Relaxed structures: P63/mmc Li3P(0001) on F-43m ZnS(110)

5 cells of Li3P(0001) on 4 of ZnS(110), with [1-100] along [1-10]; the film is strained by +3.9% and +1.8% in the plane and +0.1% along its normal. The learned potential PET-MAD placed the film on the substrate, for up to three pairs of terminations. DFT then relaxed up to 6 Å on each side of the interface, with the rest of the substrate held and the rest of the film rigid, and the same atoms of each slab alone.

The interface (90 Li, 30 P, 40 S and 40 Zn atoms), relaxed in r2SCAN+rVV10:
200
Lattice="-7.595 0 0 -3.7975 -10.7409 0 0 0 53.76" pbc="T T F"
S -7.597 -6.62 6.804
S -3.799 -6.62 6.804
S -7.597 -1.25 6.804
S -3.799 -1.25 6.804
Zn -9.497 -7.673 7.369
Zn -5.699 -7.673 7.369
Zn -5.699 -2.303 7.369
Zn -1.902 -2.303 7.369
Zn -7.593 -5.375 8.744
Zn -3.796 -5.375 8.744
Zn -7.593 -0.004 8.744
Zn -3.796 -0.004 8.744
S -9.493 -9.398 8.845
S -5.695 -9.398 8.845
S -5.695 -4.027 8.845
S -1.898 -4.027 8.845
S -7.594 -6.694 10.702
S -3.796 -6.694 10.702
S -7.594 -1.323 10.702
S -3.796 -1.323 10.702
Zn -9.493 -8.045 10.752
Zn -5.695 -8.045 10.752
Zn -5.695 -2.675 10.752
Zn -1.898 -2.675 10.752
S -9.494 -9.398 12.622
S -5.696 -9.398 12.622
Zn -7.595 -5.37 12.622
Zn -3.798 -5.37 12.622
S -5.696 -4.028 12.622
S -1.899 -4.028 12.622
Zn -3.798 0 12.622
Zn 0 0 12.622
Zn -9.494 -8.056 14.521
Zn -5.696 -8.056 14.521
S -7.595 -6.713 14.521
S -3.798 -6.713 14.521
Zn -5.696 -2.685 14.521
Zn -1.899 -2.685 14.521
S -7.595 -1.343 14.521
S -3.798 -1.343 14.521
S -9.494 -9.398 16.42
S -5.696 -9.398 16.42
Zn -7.595 -5.37 16.42
Zn -3.798 -5.37 16.42
S -5.696 -4.028 16.42
S -1.899 -4.028 16.42
Zn -3.798 0 16.42
Zn 0 0 16.42
Zn -9.494 -8.056 18.319
Zn -5.696 -8.056 18.319
S -7.595 -6.713 18.319
S -3.798 -6.713 18.319
Zn -5.696 -2.685 18.319
Zn -1.899 -2.685 18.319
S -7.595 -1.343 18.319
S -3.798 -1.343 18.319
Zn -7.613 -10.733 20.185
S -9.501 -9.386 20.229
S -5.712 -9.403 20.189
Zn -3.793 -5.341 20.166
S -5.72 -4.049 20.213
S -1.879 -4.039 20.185
Zn -7.606 -5.435 20.303
Zn -0.004 -0.007 20.27
S -3.8 -6.744 22.034
Zn -1.842 -2.646 22.035
Zn -5.743 -8.002 22.051
Zn -5.77 -2.706 22.103
S -3.822 -1.395 22.06
Zn -9.481 -8.071 22.161
S -7.583 -1.304 22.222
S -7.621 -6.668 22.311
Zn -7.571 -10.382 23.501
Zn -3.855 -5.037 23.479
S -5.605 -9.426 23.83
S -1.94 -3.993 23.895
S -9.509 -9.406 24.078
S -5.717 -3.95 24.072
Zn -7.657 -5.223 24.412
Zn -7.62 -0.163 24.378
Li -8.382 -7.814 25.62
Li -1.814 -2.552 25.67
Li -5.333 -5.638 25.905
Li -4.955 -0.838 25.948
Li -5.415 -9.091 26.034
Li -6.295 -3.143 26.501
Li -2.596 -5.188 26.561
Li -10.197 -9.402 26.744
P -7.639 -0.892 26.664
P -7.684 -5.409 26.826
P -3.935 -7.29 27.159
P -3.784 -2.917 27.203
P -7.627 -9.513 27.279
Li -2.528 -0.794 27.315
Li -6.423 -7.346 27.611
Li -9.065 -7.361 28.208
Li -1.361 -3.225 28.153
Li -4.719 -5.052 28.334
Li -5.003 -9.397 28.398
Li -4.932 -0.885 28.396
Li -7.509 -5.228 29.5
Li -7.564 -0.953 29.483
Li -3.819 -7.286 29.615
Li -3.717 -2.942 29.627
Li -7.608 -9.436 29.657
P -1.166 -3.027 30.737
Li -10.069 -9.468 30.806
P -4.98 -9.483 30.849
P -8.781 -7.306 30.81
P -4.994 -5.181 30.834
Li -2.455 -5.171 30.777
Li -6.249 -3.038 30.806
Li -2.465 -0.866 30.811
Li -6.265 -7.329 30.893
P -5.008 -0.877 30.868
Li -7.549 -9.474 32.086
Li -3.752 -7.325 32.086
Li -7.549 -5.177 32.086
Li -3.752 -3.029 32.086
Li -7.549 -0.881 32.086
Li -5.014 -9.475 33.331
Li -8.811 -7.327 33.331
Li -5.014 -5.178 33.331
Li -1.216 -3.03 33.331
Li -5.014 -0.882 33.331
Li -10.09 -9.475 34.593
P -7.567 -9.472 34.593
Li -6.292 -7.326 34.593
P -3.77 -7.324 34.593
P -7.567 -5.176 34.593
Li -2.495 -5.178 34.593
Li -6.292 -3.03 34.593
P -3.77 -3.028 34.593
P -7.567 -0.879 34.593
Li -2.495 -0.882 34.593
Li -5.014 -9.474 35.855
Li -8.812 -7.325 35.855
Li -5.014 -5.177 35.855
Li -1.217 -3.029 35.855
Li -5.014 -0.881 35.855
Li -7.55 -9.473 37.103
Li -3.752 -7.325 37.103
Li -7.55 -5.177 37.103
Li -3.752 -3.029 37.103
Li -7.55 -0.881 37.103
Li -10.067 -9.473 38.364
P -4.994 -9.475 38.363
P -8.792 -7.327 38.363
Li -6.27 -7.324 38.364
P -4.994 -5.178 38.363
Li -2.472 -5.176 38.364
Li -6.27 -3.028 38.364
P -1.197 -3.03 38.363
P -4.994 -0.882 38.363
Li -2.472 -0.88 38.364
Li -7.549 -9.474 39.626
Li -3.752 -7.325 39.626
Li -7.549 -5.177 39.626
Li -3.752 -3.029 39.626
Li -7.549 -0.881 39.626
Li -5.014 -9.475 40.871
Li -8.811 -7.327 40.871
Li -5.014 -5.178 40.871
Li -1.216 -3.03 40.871
Li -5.014 -0.882 40.871
Li -10.09 -9.475 42.133
P -7.567 -9.472 42.133
Li -6.292 -7.326 42.133
P -3.77 -7.324 42.133
P -7.567 -5.176 42.133
Li -2.495 -5.178 42.133
Li -6.292 -3.03 42.133
P -3.77 -3.028 42.133
P -7.567 -0.879 42.133
Li -2.495 -0.882 42.133
Li -5.014 -9.473 43.388
Li -8.811 -7.325 43.388
Li -5.014 -5.177 43.388
Li -1.216 -3.029 43.388
Li -5.014 -0.881 43.388
Li -7.552 -9.474 44.596
Li -3.755 -7.326 44.596
Li -7.552 -5.178 44.596
Li -3.755 -3.03 44.596
Li -7.552 -0.881 44.596
Li -10.058 -9.473 45.802
Li -6.261 -7.325 45.802
Li -2.463 -5.177 45.802
Li -6.261 -3.029 45.802
Li -2.463 -0.88 45.802
P -4.986 -9.475 45.913
P -8.784 -7.327 45.913
P -4.986 -5.179 45.913
P -1.189 -3.031 45.913
P -4.986 -0.883 45.913
Li -7.549 -9.473 47.035
Li -3.751 -7.324 47.035
Li -7.549 -5.176 47.035
Li -3.751 -3.028 47.035
Li -7.549 -0.88 47.035

The strained slab of P63/mmc Li3P(0001) alone (90 Li and 30 P atoms), relaxed in r2SCAN+rVV10:
120
Lattice="-7.595 0 0 -3.7975 -10.7409 0 0 0 34.56" pbc="T T F"
Li -5.017 -9.486 6.736
Li -8.815 -7.338 6.736
Li -5.017 -5.19 6.736
Li -1.22 -3.042 6.736
Li -5.017 -0.893 6.736
P -7.578 -9.486 7.858
P -3.781 -7.338 7.858
P -7.578 -5.19 7.858
P -3.781 -3.042 7.858
P -7.578 -0.893 7.858
Li -10.101 -9.486 7.967
Li -6.304 -7.338 7.967
Li -2.506 -5.19 7.967
Li -6.304 -3.042 7.967
Li -2.506 -0.893 7.967
Li -5.016 -9.485 9.178
Li -8.813 -7.337 9.178
Li -5.016 -5.189 9.178
Li -1.218 -3.041 9.178
Li -5.016 -0.892 9.178
Li -7.554 -9.484 10.376
Li -3.756 -7.336 10.376
Li -7.554 -5.188 10.376
Li -3.756 -3.04 10.376
Li -7.554 -0.891 10.376
Li -10.067 -9.483 11.636
P -4.994 -9.484 11.646
P -8.791 -7.335 11.646
Li -6.269 -7.334 11.636
P -4.994 -5.187 11.646
Li -2.471 -5.186 11.636
Li -6.269 -3.038 11.636
P -1.196 -3.039 11.646
P -4.994 -0.891 11.646
Li -2.472 -0.89 11.636
Li -7.553 -9.483 12.875
Li -3.755 -7.335 12.875
Li -7.553 -5.187 12.875
Li -3.755 -3.039 12.875
Li -7.553 -0.891 12.875
Li -5.017 -9.484 14.12
Li -8.815 -7.336 14.12
Li -5.017 -5.188 14.12
Li -1.22 -3.04 14.12
Li -5.017 -0.892 14.12
Li -10.093 -9.484 15.382
P -7.571 -9.482 15.382
Li -6.296 -7.336 15.382
P -3.773 -7.334 15.382
P -7.571 -5.186 15.382
Li -2.498 -5.188 15.382
Li -6.296 -3.04 15.382
P -3.773 -3.037 15.382
P -7.571 -0.889 15.382
Li -2.498 -0.891 15.382
Li -5.018 -9.483 16.644
Li -8.815 -7.335 16.644
Li -5.018 -5.187 16.644
Li -1.22 -3.039 16.644
Li -5.018 -0.891 16.644
Li -7.553 -9.483 17.892
Li -3.756 -7.335 17.892
Li -7.553 -5.187 17.892
Li -3.756 -3.039 17.892
Li -7.553 -0.89 17.892
Li -10.07 -9.482 19.153
P -4.998 -9.485 19.152
P -8.795 -7.337 19.152
Li -6.273 -7.334 19.153
P -4.998 -5.188 19.152
Li -2.475 -5.186 19.153
Li -6.273 -3.038 19.153
P -1.2 -3.04 19.152
P -4.998 -0.892 19.152
Li -2.475 -0.89 19.153
Li -7.553 -9.483 20.415
Li -3.755 -7.335 20.415
Li -7.553 -5.187 20.415
Li -3.755 -3.039 20.415
Li -7.553 -0.891 20.415
Li -5.017 -9.484 21.66
Li -8.815 -7.336 21.66
Li -5.017 -5.188 21.66
Li -1.22 -3.04 21.66
Li -5.017 -0.892 21.66
Li -10.093 -9.484 22.922
P -7.571 -9.482 22.922
Li -6.296 -7.336 22.922
P -3.773 -7.334 22.922
P -7.571 -5.186 22.922
Li -2.498 -5.188 22.922
Li -6.296 -3.04 22.922
P -3.773 -3.037 22.922
P -7.571 -0.889 22.922
Li -2.498 -0.891 22.922
Li -5.017 -9.483 24.177
Li -8.815 -7.335 24.177
Li -5.017 -5.187 24.177
Li -1.22 -3.039 24.177
Li -5.017 -0.89 24.177
Li -7.556 -9.484 25.385
Li -3.758 -7.336 25.385
Li -7.555 -5.188 25.385
Li -3.758 -3.039 25.385
Li -7.556 -0.891 25.385
Li -10.061 -9.483 26.591
Li -6.264 -7.335 26.591
Li -2.466 -5.187 26.591
Li -6.264 -3.038 26.591
Li -2.466 -0.89 26.591
P -4.99 -9.485 26.702
P -8.787 -7.337 26.702
P -4.99 -5.189 26.702
P -1.192 -3.041 26.702
P -4.99 -0.892 26.702
Li -7.552 -9.482 27.824
Li -3.755 -7.334 27.824
Li -7.552 -5.186 27.824
Li -3.755 -3.038 27.824
Li -7.552 -0.89 27.824
